Relaxed structures: Lu3Zr on amorphous ZrO2

The learned potential PET-MAD made the oxide and the electrode by melting and quenching. DFT then relaxed the atoms toward forces of 0.1 eV/Å.

A periodic stack of oxide and electrode (Lu32O84Zr53), relaxed in r2SCAN:
169
Lattice="10.5 0 0 0 10.5 0 0 0 25.1917" pbc="T T T"
Zr 4.037 10.475 0.121
Zr 8.088 1.793 0.196
O 7.081 10.41 0.644
Zr 3.8 3.514 0.727
O 0.186 5.134 0.653
O 7.609 3.806 0.945
O 9.971 2.382 0.95
O 2.002 2.649 1.049
O 5.912 6.532 0.99
O 4.913 8.906 1.036
O 2.292 10.324 1.188
Zr 9.749 6.716 1.254
O 4.646 1.583 1.45
O 8.037 8.173 1.546
O 2.419 7.425 1.812
O 10.411 10.418 1.87
O 3.721 4.927 2.134
Zr 4.321 7.256 2.209
Zr 8.381 9.935 2.344
O 7.801 1.557 2.358
Zr 0.805 1.889 2.493
O 10.422 7.829 2.825
Zr 1.649 9.019 2.78
O 8.795 5.664 2.886
Zr 8.06 3.674 3.003
Zr 5.729 1.157 3.13
O 9.876 2.947 3.529
O 3.657 8.95 3.479
O 6.632 9.908 3.515
O 6.157 3.101 3.594
O 1.978 3.171 3.737
O 1.508 0.564 3.977
Zr 2.989 5.032 4.149
O 4.631 6.461 4.054
O 9.077 9.468 4.303
O 1.074 5.653 4.412
Zr 9.158 7.175 4.417
O 4.288 0.966 4.63
O 1.55 8.679 4.913
O 4.134 3.675 5.213
O 8.093 4.036 5.162
Zr 10.403 4.011 5.233
O 7.349 7.484 5.312
Zr 2.663 2.044 5.354
Zr 3.441 9.575 5.438
O 7.036 1.217 5.548
Zr 7.346 9.684 5.564
Zr 0.141 10.241 5.652
Zr 6.19 3.079 5.753
Zr 5.361 6.888 5.999
O 10.338 1.893 6.13
O 9.701 5.936 6.057
O 3.184 6.188 6.15
O 5.329 9.056 6.114
Zr 1.099 7.073 6.208
O 1.693 3.811 6.272
O 2.167 0.338 6.566
O 5.922 5.069 6.76
Zr 3.665 4.285 7.28
Lu 8.171 5.034 7.302
Lu 8.596 1.312 7.467
O 7.307 3.015 7.562
O 7.406 9.981 7.821
Lu 0.823 2.937 8.073
Lu 8.94 8.488 8.231
Lu 5.426 9.374 8.396
Zr 1.426 9.524 8.363
Lu 3.094 7.122 8.569
Zr 3.283 1.343 8.795
Lu 6.001 2.803 9.223
Lu 5.717 6.091 9.282
Lu 0.34 5.921 9.692
Zr 3.258 4.158 10.094
Zr 0.527 0.994 10.412
Lu 7.74 0.071 10.861
Lu 8.703 3.391 10.873
Lu 8.035 6.793 11.081
Zr 2.683 9.563 11.206
Zr 10.326 8.709 11.46
Zr 5.436 8.449 11.7
Lu 4.625 1.499 11.828
Lu 2.693 6.679 11.903
Lu 1.11 3.556 12.161
Lu 5.605 4.856 12.339
Zr 9.865 0.778 13.088
Lu 9.913 5.832 13.53
Lu 7.355 2.1 13.747
Lu 7.893 8.766 13.946
Lu 2.106 1.202 14.016
Lu 1.248 8.472 14.245
Zr 2.579 5 14.514
Lu 4.689 7.29 14.533
Lu 4.85 10.344 14.681
Zr 4.685 2.898 14.763
Lu 7.17 4.985 15.352
Lu 10.459 3.435 15.683
Lu 10.22 0.039 16.396
Lu 9.375 7.177 16.74
Lu 6.526 1.654 17.144
Lu 2.781 8.513 17.121
Lu 2.723 2.263 17.305
Lu 4.329 5.304 17.254
Lu 6.114 8.552 17.396
O 0.641 3.057 17.809
O 2.589 6.599 18.182
O 8.055 8.128 18.327
O 10.227 6.442 18.547
O 10.388 0.281 18.563
O 8.215 1.864 18.677
Zr 1.238 5.017 18.709
O 2.405 9.746 18.805
O 5.536 2.63 18.874
O 6.277 10.227 18.93
Zr 8.334 10.123 19.197
O 3.092 1.824 19.433
O 4.96 5.487 19.402
Zr 10.162 2.233 19.491
Zr 7.2 3.428 19.64
Zr 4.262 10.495 19.602
Zr 8.823 6.988 19.93
Zr 3.702 7.066 19.86
Zr 3.963 3.577 20.021
O 10.415 4.178 20.147
O 9.699 8.803 20.238
Zr 1.013 9.731 20.275
O 2.456 5.098 20.422
O 7.846 5.226 20.457
O 2.031 7.944 20.862
O 4.652 8.765 20.88
O 7.048 7.691 21.043
O 8.635 2.62 21.108
O 0.565 1.294 21.157
O 7.961 0.051 21.282
O 5.744 3.823 21.266
O 2.734 10.296 21.376
O 5.234 0.882 21.505
Zr 6.23 5.968 21.798
O 4.175 6.437 21.902
O 9.581 6.541 21.896
O 3.33 3.168 22.014
Zr 9.302 4.385 22.038
Zr 6.332 9.551 21.972
Zr 9.3 1.047 22.514
Zr 2.476 1.386 22.536
Zr 3.207 8.483 22.556
Zr 2.486 5.271 22.652
O 0.028 9.66 22.714
Zr 5.528 2.483 22.848
O 0.649 4.514 22.867
O 7.45 4.727 22.972
Zr 9.52 7.969 23.308
O 2.131 7.063 23.418
O 7.755 8.906 23.44
O 7.128 1.578 23.529
O 6.088 6.807 23.635
O 5.066 9.364 23.643
O 9.332 2.954 23.658
O 1.053 1.572 23.857
O 2.527 9.927 23.912
O 4.014 1.611 24.003
O 2.658 4.313 24.443
O 9.305 0.413 24.512
O 5.332 3.865 24.507
Zr 0.61 3.525 24.802
O 8.49 6.623 24.758
Zr 6.851 5.249 24.887
Zr 0.668 10.211 24.939
O 0.028 8.275 25.091
Zr 6.635 8.349 25.155

A periodic stack of oxide and electrode (Lu32O84Zr53), relaxed in r2SCAN:
169
Lattice="10.5 0 0 0 10.5 0 0 0 24.7726" pbc="T T T"
O 0.281 0.381 0.089
Zr 1.557 5.597 0.075
Zr 6.771 5.992 0.119
Zr 3.883 8.154 0.108
Zr 1.523 2.06 0.153
Zr 7.682 2.446 0.316
O 3.498 2.562 0.437
O 5.808 1.551 0.762
O 4.97 6.57 0.828
O 6.302 4.052 1.029
O 0.904 3.982 1.129
O 10.45 6.454 1.097
O 8.129 0.451 1.181
O 2.404 7.103 1.305
O 6.904 8.568 1.286
Zr 4.826 3.077 1.913
O 7.959 6.2 1.861
O 9.468 8.861 1.863
Zr 5.938 10.288 1.893
O 9.031 2.657 1.97
Zr 9.425 4.792 1.967
Zr 10.153 0.395 2.104
O 1.311 1.787 2.237
O 3.404 4.76 2.157
O 4.254 8.709 2.306
Zr 0.617 7.596 2.615
O 1.215 9.595 2.67
O 4.295 0.754 2.869
Zr 4.006 6.637 2.856
Zr 1.892 3.591 3.088
Zr 7.707 7.904 3.082
O 6.409 2.29 3.165
O 0.596 5.229 3.342
O 5.921 6.689 3.521
O 6.966 9.864 3.62
Zr 2.956 9.737 3.771
O 3.835 3.075 3.883
O 8.698 4.272 3.917
O 2.374 7.625 3.925
O 9.712 0.921 4.04
Zr 8.257 2.327 4.027
O 9.563 7.39 3.964
Zr 5.09 1.612 4.673
O 1.524 3.507 5.069
O 3.93 5.984 5.098
O 4.732 10.092 5.116
O 1.932 0.463 5.192
O 7.296 7.916 5.196
Lu 10.256 4.655 5.404
Zr 6.118 6.057 5.502
O 6.993 1.459 5.613
O 5.807 4.051 5.614
Zr 6.823 9.817 5.994
Zr 0.092 0.859 6.083
O 9.361 2.706 6.093
Lu 3.434 3.928 6.061
Zr 2.502 7.2 6.117
Zr 9.235 7.741 6.072
O 0.514 6.526 6.171
O 9.065 9.849 6.271
O 8.027 5.664 6.383
O 4.155 1.916 6.474
Zr 3.275 10.238 6.737
Lu 7.361 3.388 6.94
O 5.48 10.342 7.528
O 3.506 8.325 7.575
Lu 0.248 6.118 8.443
Lu 7.655 6.404 8.533
Lu 4.766 1.75 8.587
Zr 9.921 2.989 8.607
Lu 9.426 9.312 8.596
Lu 5.424 8.745 8.905
Lu 4.59 5.285 9.194
Zr 2.004 3.973 9.255
Lu 2.169 8.187 9.288
Lu 1.558 0.916 9.59
Zr 7.392 3.786 10.214
Zr 8.585 1.155 10.328
Lu 9.589 6.213 11.525
Lu 7.718 8.888 11.492
Lu 5.909 0.922 11.573
Lu 3.511 3.04 11.705
Zr 2.333 6.027 11.748
Lu 0.361 9.311 11.767
Lu 3.522 9.498 11.82
Lu 0.067 3.18 11.907
Lu 5.679 6.431 11.991
Zr 6.346 3.561 13.034
Lu 8.345 1.036 13.657
Lu 1.69 0.812 14.134
Lu 5.612 8.902 14.106
Zr 2.267 7.927 14.222
Zr 0.635 5.394 14.324
Lu 9.417 8.094 14.286
Zr 8.326 5.22 14.351
Lu 3.717 4.73 14.527
Zr 4.982 1.489 14.569
Zr 6.606 3.491 16.012
Lu 5.985 6.563 16.335
Lu 9.809 2.709 16.362
Lu 7.576 9.453 16.438
Lu 3.701 9.895 16.581
Lu 0.519 9.702 16.819
Lu 9.285 6.517 17.2
Lu 2.56 6.633 17.223
Lu 2.554 2.624 17.301
O 7.951 2.405 17.375
Zr 5.901 1.403 18.006
O 4.707 6.521 18.136
O 7.312 7.247 18.127
O 0.475 2.837 18.263
O 2.592 4.696 18.34
O 0.673 6.562 18.258
O 6.963 10.044 18.399
O 4.224 2.5 18.609
Zr 4.689 4.576 18.821
O 9.046 4.988 18.929
Zr 5.39 8.424 18.891
O 4.376 10.283 18.958
O 0.311 10.107 19.056
Zr 0.718 4.766 19.229
Zr 7.785 3.242 19.295
Zr 8.799 9.827 19.431
Zr 2.339 9.401 19.531
O 8.902 1.45 19.848
O 6.475 4.822 20.002
Zr 0.617 1.575 20.107
Zr 7.764 6.466 20.054
O 3.725 7.99 20.162
O 6.141 2.105 20.294
O 2.369 2.769 20.27
O 9.226 7.953 20.251
Zr 4.022 1.372 20.448
O 6.338 7.734 20.697
O 0.203 3.573 21.027
O 4.097 4.969 20.962
O 1.486 5.84 20.974
O 7.521 10.017 21.045
O 2.182 0.369 21.051
O 1.38 8.452 21.273
O 8.033 3.352 21.511
O 8.87 5.792 21.645
O 10.206 0.601 21.825
Zr 5.837 3.832 21.844
Zr 2.353 4.037 21.862
Zr 3.095 7.123 21.88
Zr 10.325 7.221 21.912
O 4.922 0.075 22.046
Zr 8.101 1.273 21.959
O 4.033 2.694 22.28
Zr 6.277 8.995 22.392
Zr 9.546 4.119 22.79
Zr 1.148 10.013 22.844
O 4.723 7.74 22.991
O 6.434 2.261 23.2
O 6.31 5.146 23.154
O 2.914 5.552 23.326
O 10.021 8.683 23.301
O 1.146 3.412 23.44
O 0.182 5.824 23.37
O 7.488 10.343 23.491
O 9.058 2.222 23.606
O 2.291 8.28 23.585
O 2.549 0.737 23.695
O 7.444 7.691 23.717
Zr 4.626 1.236 23.777
O 8.6 4.471 24.723
Zr 8.521 9.137 24.729
O 4.872 9.889 24.735

A periodic stack of oxide and electrode (Lu32O84Zr53), relaxed in r2SCAN:
169
Lattice="10.5 0 0 0 10.5 0 0 0 25.0187" pbc="T T T"
O 2.457 0.178 0.039
Zr 9.705 4.007 0.298
O 4.816 9.192 0.395
O 8.129 2.433 0.541
O 1.101 2.792 0.492
Zr 6.527 5.692 0.633
Zr 5.999 2.453 1.067
O 7.177 7.691 1.095
O 2.189 8.171 1.076
O 0.184 0.327 1.316
O 0.584 5.124 1.317
O 4.746 6.412 1.487
O 9.817 7.787 1.489
O 7.818 10.093 1.546
O 3.133 4.092 1.67
O 8.224 5.357 1.922
Zr 2.039 10.092 1.975
O 5.017 0.981 2.053
Zr 9.023 1.193 2.197
O 5.949 4.23 2.163
Zr 1.081 6.824 2.16
Zr 5.934 9.388 2.164
O 9.778 3.138 2.361
Zr 1.385 3.429 2.679
O 7.249 2.111 3.019
Zr 8.388 7.272 2.963
O 3.859 9.574 3.042
O 2.055 1.372 3.166
Zr 4.16 5.092 3.167
O 2.842 6.868 3.402
Zr 7.632 4.171 3.524
O 6.426 7.87 3.485
O 1.257 9.294 3.69
O 0.159 6.696 3.942
Zr 4.315 1.072 4.076
O 4.029 3.049 4.09
O 6.176 10.372 4.13
O 9.494 0.864 4.157
O 8.736 8.662 4.399
O 8.303 5.883 4.506
O 0.852 3.625 4.691
O 6.035 4.737 4.738
Zr 3.131 8.485 4.659
Zr 0.942 0.611 4.932
Zr 7.526 1.253 5.038
Zr 1.673 5.517 5.054
O 8.295 3.147 5.166
O 3.654 5.388 5.186
O 2.931 0.118 5.378
Zr 6.841 8.692 5.501
Zr 10.114 7.772 5.689
O 5.555 1.743 5.824
O 4.702 8.504 5.894
O 1.811 7.625 5.977
Zr 4.702 3.74 6.095
Zr 7.064 5.923 6.286
O 0.203 9.703 6.262
Lu 9.908 3.598 6.406
O 0.072 5.666 6.504
O 0.548 1.722 6.657
O 8.391 7.508 6.716
O 7.639 10.375 6.714
O 2.885 3.675 7.056
O 5.226 5.429 7.392
Lu 9.518 0.503 7.779
Lu 1.708 8.888 7.808
Lu 5.967 0.887 7.947
Lu 4.862 7.681 7.883
Lu 2.035 2.114 8.229
Lu 10.474 5.987 8.672
Lu 7.806 8.284 8.663
Lu 3.492 4.913 8.768
Lu 6.943 4.343 8.921
Zr 9.552 3.28 10.103
Zr 10.226 9.197 10.214
Lu 2.65 10.433 10.617
Lu 4.788 2.462 10.661
Lu 2.316 7.185 10.816
Zr 5.735 9.832 10.779
Zr 7.834 1.068 10.871
Zr 1.751 3.811 10.907
Lu 5.807 6.872 11.17
Lu 9.306 6.505 11.575
Zr 0.172 1.355 11.982
Lu 7.322 4.107 12.403
Lu 4.056 4.781 12.992
Zr 0.583 9.033 13.014
Zr 0.331 4.041 13.294
Lu 7.919 9.344 13.261
Lu 2.89 1.976 13.367
Lu 3.77 9.211 13.397
Zr 5.999 1.305 13.536
Zr 1.795 6.655 13.879
Lu 5.972 6.938 14.342
Lu 8.76 2.151 14.551
Lu 9.347 6.513 14.688
Zr 6.282 4.072 15.46
Lu 0.907 1.1 15.613
Lu 1.775 8.584 16.349
Lu 5.376 9.804 16.256
Lu 0.711 4.424 16.38
Lu 3.635 5.708 16.39
Lu 3.971 2.443 16.533
Lu 8.947 9.478 16.646
O 0.561 10.173 17.241
Lu 7.424 6.705 17.321
Lu 7.362 1.63 17.467
O 2.377 7.673 18.128
O 4.863 9.316 18.308
O 0.728 5.224 18.484
O 7.657 5.008 18.639
O 8.641 10.387 18.615
Zr 10.387 1.082 18.662
O 3.732 5.508 18.718
Zr 5.575 4.594 18.807
O 3.995 2.76 18.87
O 6.025 6.992 18.898
Zr 4.296 0.692 19.137
O 8.739 2.465 19.056
Zr 2.278 3.827 19.074
Zr 9.413 4.505 19.276
Zr 4.12 7.553 19.343
Zr 6.877 9.253 19.253
Zr 0.694 7.296 19.366
O 6.34 0.87 19.621
O 2.642 10.365 19.88
O 0.784 2.499 19.981
O 0.136 8.986 20.354
O 9.919 6.214 20.543
O 6.029 3.681 20.579
Zr 7.491 2.252 20.688
O 2.374 7.474 20.716
O 5.099 8.786 20.784
O 7.824 8.47 20.928
O 1.854 4.672 21.067
O 9.143 3.821 21.262
O 4.728 6.19 21.334
O 8.43 0.693 21.725
Zr 2.51 9.493 21.658
Zr 0.608 3.243 21.949
Zr 9.427 9.372 21.904
O 7.264 5.952 22.003
Zr 2.954 6.003 22.239
Zr 6.202 7.736 22.157
O 3.921 0.196 22.427
Zr 9.235 5.845 22.507
O 7.008 2.756 22.635
Zr 5.829 4.508 22.571
O 0.886 10.262 22.574
O 3.874 4.195 22.821
O 3.288 8.025 23.061
O 1.907 2.328 23.159
O 9.621 7.752 23.219
O 0.302 4.803 23.331
O 7.192 8.877 23.508
O 9.805 2.431 23.628
Zr 7.985 1.37 23.693
O 5.539 6.558 23.909
O 9.366 10.333 24.1
Zr 4.338 0.392 24.297
Zr 0.716 0.971 24.325
O 8.426 5.339 24.39
O 2.707 5.789 24.353
O 6.283 0.923 24.617
Zr 2.779 3.71 24.642
O 6.013 4.046 24.616
O 4.171 2.307 24.954
Zr 3.796 7.421 24.99
Zr 8.597 8.623 24.987
